Relaxed structures: MgLu2TiO6

One point defect at a time was put into MgLu2TiO6: Ti vacancy; Li interstitial. The perfect cell has 40 atoms. Its lattice was held, and the atoms relaxed.

MgLu2TiO6 (P21/c), relaxed in r2SCAN:
{"group": "P2_1/c", "cell": {"a": 5.207, "b": 5.537, "c": 9.168, "beta": 124.14}, "sites": [["Lu", "4e", 0.2263, 0.0696, 0.7474], ["Mg", "2a", 0, 0, 0], ["O", "4e", 0.1376, 0.1869, 0.4405], ["O", "4e", 0.25, 0.7017, 0.4326], ["O", "4e", 0.381, 0.049, 0.2572], ["Ti", "2d", 0.5, 0, 0.5]]}

MgLu2TiO6 (P21/c), relaxed in r2SCAN+D3(BJ)-ATM:
{"group": "P2_1/c", "cell": {"a": 5.195, "b": 5.528, "c": 9.142, "beta": 124.16}, "sites": [["Lu", "4e", 0.2266, 0.0699, 0.7476], ["Mg", "2a", 0, 0, 0], ["O", "4e", 0.1372, 0.1868, 0.4407], ["O", "4e", 0.2508, 0.7014, 0.4331], ["O", "4e", 0.3803, 0.0484, 0.2568], ["Ti", "2d", 0.5, 0, 0.5]]}

A neutral Ti vacancy in MgLu2TiO6 (P21/c), 40-atom cell, spin-polarized, relaxed in r2SCAN:
{"group": "P-1", "cell": {"a": 7.601, "b": 7.601, "c": 9.168, "alpha": 112.61, "beta": 112.61, "gamma": 93.53}, "sites": [["Lu", "2i", 0.0777, 0.1484, 0.7442], ["Lu", "2i", 0.1282, 0.7011, 0.7754], ["Lu", "2i", 0.3989, 0.8238, 0.2508], ["Lu", "2i", 0.415, 0.332, 0.2306], ["Mg", "1a", 0, 0, 0], ["Mg", "1e", 0.5, 0.5, 0], ["Mg", "2i", 0.2369, 0.733, 0.4872], ["O", "2i", 0.0242, 0.5735, 0.2382], ["O", "2i", 0.0273, 0.8343, 0.5638], ["O", "2i", 0.0911, 0.7759, 0.0603], ["O", "2i", 0.1604, 0.2191, 0.2568], ["O", "2i", 0.2223, 0.0467, 0.9405], ["O", "2i", 0.2387, 0.5321, 0.5846], ["O", "2i", 0.2677, 0.9745, 0.4294], ["O", "2i", 0.2745, 0.4826, 0.0683], ["O", "2i", 0.3329, 0.287, 0.7407], ["O", "2i", 0.4288, 0.7277, 0.9513], ["O", "2i", 0.4628, 0.9086, 0.7304], ["O", "2i", 0.4725, 0.6631, 0.4392], ["Ti", "1c", 0, 0.5, 0], ["Ti", "2i", 0.2495, 0.2582, 0.5]]}

A neutral Ti vacancy in MgLu2TiO6 (P21/c), 40-atom cell, spin-polarized, relaxed in PBEsol:
{"group": "P-1", "cell": {"a": 7.58, "b": 7.58, "c": 9.141, "alpha": 112.56, "beta": 112.56, "gamma": 93.61}, "sites": [["Lu", "2i", 0.073, 0.1459, 0.7403], ["Lu", "2i", 0.1291, 0.7042, 0.7745], ["Lu", "2i", 0.4035, 0.8285, 0.2459], ["Lu", "2i", 0.4159, 0.3195, 0.2188], ["Mg", "1a", 0, 0, 0], ["Mg", "1e", 0.5, 0.5, 0], ["Mg", "2i", 0.2413, 0.7323, 0.4859], ["O", "2i", 0.0223, 0.5711, 0.2373], ["O", "2i", 0.0252, 0.8336, 0.5609], ["O", "2i", 0.0903, 0.7765, 0.0624], ["O", "2i", 0.165, 0.2212, 0.2588], ["O", "2i", 0.2171, 0.047, 0.9392], ["O", "2i", 0.2395, 0.5336, 0.5863], ["O", "2i", 0.2707, 0.9752, 0.4284], ["O", "2i", 0.2739, 0.4807, 0.0671], ["O", "2i", 0.3303, 0.2838, 0.7404], ["O", "2i", 0.4192, 0.7264, 0.9558], ["O", "2i", 0.4572, 0.9077, 0.7319], ["O", "2i", 0.4689, 0.656, 0.4271], ["Ti", "1c", 0, 0.5, 0], ["Ti", "2i", 0.2549, 0.264, 0.5028]]}

A neutral Ti vacancy in MgLu2TiO6 (P21/c), 40-atom cell, spin-polarized, relaxed in r2SCAN+D3(BJ)-ATM:
{"group": "P-1", "cell": {"a": 7.586, "b": 7.586, "c": 9.142, "alpha": 112.62, "beta": 112.62, "gamma": 93.56}, "sites": [["Lu", "2i", 0.0774, 0.1487, 0.7439], ["Lu", "2i", 0.1286, 0.7017, 0.7753], ["Lu", "2i", 0.4, 0.8246, 0.2509], ["Lu", "2i", 0.4151, 0.3315, 0.2306], ["Mg", "1a", 0, 0, 0], ["Mg", "1e", 0.5, 0.5, 0], ["Mg", "2i", 0.2372, 0.7332, 0.4873], ["O", "2i", 0.0243, 0.5729, 0.2385], ["O", "2i", 0.0272, 0.8347, 0.5633], ["O", "2i", 0.0912, 0.7765, 0.0609], ["O", "2i", 0.16, 0.2182, 0.2562], ["O", "2i", 0.2232, 0.0474, 0.9409], ["O", "2i", 0.2382, 0.5321, 0.5842], ["O", "2i", 0.2692, 0.9749, 0.4306], ["O", "2i", 0.2745, 0.4824, 0.0681], ["O", "2i", 0.3329, 0.2881, 0.7412], ["O", "2i", 0.4289, 0.7288, 0.9527], ["O", "2i", 0.4613, 0.9092, 0.7322], ["O", "2i", 0.4724, 0.6625, 0.4396], ["Ti", "1c", 0, 0.5, 0], ["Ti", "2i", 0.2499, 0.2586, 0.5001]]}

A neutral Li interstitial in MgLu2TiO6 (P21/c), 40-atom cell, spin-polarized, relaxed in r2SCAN:
41
Lattice="5.2065 5.5372 -0.0013 -5.2065 5.5372 0.0013 -5.143 0 7.5895" pbc="T T T"
Mg 0.012 5.561 0.023
Ti -2.594 8.3 0.017
O -0.981 1.729 0.407
O 3.527 4.429 0.51
O -1.625 4.484 0.516
O -1.027 7.286 0.467
Lu -0.218 3.167 1.82
Lu 2.855 6.137 1.779
O -3.23 2.581 1.865
O -4.589 5.273 1.941
Lu -2.526 5.909 1.908
O -3.273 8.037 1.889
Lu -0.097 8.709 1.873
O 0.782 5.246 1.969
Li 1.956 4.103 2.684
O -0.906 7.144 3.23
O -0.947 1.669 3.26
O -1.523 4.485 3.314
O -1.605 10.035 3.295
Mg -2.596 2.774 3.816
Ti -5.203 5.507 3.809
Ti 0.02 5.555 3.807
Mg -2.465 8.101 3.97
O -3.623 1.054 4.315
O -4.251 3.87 4.322
O -3.587 6.514 4.254
O -4.147 9.393 4.287
O -5.823 5.821 5.632
O -0.628 5.794 5.624
Lu -7.868 5.139 5.697
Lu -2.704 5.129 5.718
Lu -5.069 7.915 5.688
O -1.827 8.592 5.737
Lu -4.994 2.36 5.773
O -1.931 3.029 5.755
O -8.688 6.641 7.122
O -3.52 6.646 7.068
O -4.183 9.356 7.095
O -4.121 3.807 7.158
Ti -2.569 8.36 7.541
Mg -5.143 11.053 7.565

A neutral Li interstitial in MgLu2TiO6 (P21/c), 40-atom cell, spin-polarized, relaxed in PBEsol:
41
Lattice="5.1885 5.5264 -0.0005 -5.1885 5.5264 0.0005 -5.1239 0 7.5701" pbc="T T T"
Mg 0.012 5.552 0.024
Ti -2.591 8.285 0.021
O -1.009 1.724 0.416
O 3.524 4.429 0.528
O -1.641 4.453 0.508
O -1.016 7.263 0.47
O -3.221 2.567 1.832
Lu -0.223 3.16 1.815
Lu 2.857 6.111 1.813
O -4.567 5.259 1.939
Lu -2.51 5.908 1.9
O -3.281 8.011 1.881
Lu -0.115 8.689 1.878
O 0.783 5.232 1.958
Li 1.946 4.08 2.674
O -0.91 7.138 3.22
O -0.936 1.672 3.258
O -1.524 4.471 3.287
O -1.603 10.008 3.303
Mg -2.582 2.778 3.799
Ti -5.169 5.494 3.8
Ti 0.018 5.539 3.793
Mg -2.452 8.085 3.982
O -3.598 1.062 4.281
O -4.231 3.855 4.31
O -3.567 6.502 4.257
O -4.127 9.371 4.284
O -5.797 5.81 5.622
O -0.629 5.788 5.61
O -1.915 3.029 5.737
Lu -2.693 5.111 5.71
Lu -7.843 5.154 5.653
Lu -5.058 7.898 5.66
Lu -4.959 2.351 5.751
O -1.816 8.586 5.754
O -4.115 3.812 7.135
O -8.669 6.62 7.085
O -3.491 6.661 7.05
O -4.136 9.339 7.064
Ti -2.568 8.344 7.518
Mg -5.126 11.032 7.546

A neutral Li interstitial in MgLu2TiO6 (P21/c), 40-atom cell, spin-polarized, relaxed in r2SCAN+D3(BJ)-ATM:
41
Lattice="5.1951 5.5284 -0.0013 -5.1951 5.5284 0.0013 -5.1317 0 7.5653" pbc="T T T"
Mg 0.013 5.551 0.023
Ti -2.59 8.286 0.016
O -0.974 1.724 0.405
O 3.518 4.425 0.506
O -1.62 4.48 0.509
O -1.021 7.272 0.463
Lu -0.216 3.163 1.815
Lu 2.847 6.128 1.773
O -3.219 2.581 1.862
O -4.582 5.269 1.935
Lu -2.52 5.9 1.899
O -3.263 8.027 1.887
Lu -0.095 8.694 1.865
O 0.779 5.24 1.96
Li 1.952 4.1 2.673
O -0.904 7.136 3.224
O -0.942 1.667 3.257
O -1.524 4.478 3.306
O -1.603 10.019 3.287
Mg -2.589 2.77 3.804
Ti -5.192 5.499 3.797
Ti 0.02 5.546 3.794
Mg -2.464 8.09 3.951
O -3.58 6.505 4.24
O -3.609 1.052 4.297
O -4.244 3.862 4.301
O -4.139 9.376 4.27
O -5.806 5.807 5.617
O -0.623 5.781 5.609
O -1.929 3.021 5.734
Lu -7.851 5.129 5.681
Lu -2.696 5.12 5.7
Lu -5.058 7.902 5.673
O -1.827 8.573 5.715
Lu -4.986 2.355 5.752
O -3.511 6.632 7.049
O -4.116 3.801 7.136
O -8.669 6.627 7.104
O -4.177 9.343 7.076
Ti -2.562 8.346 7.517
Mg -5.132 11.036 7.542
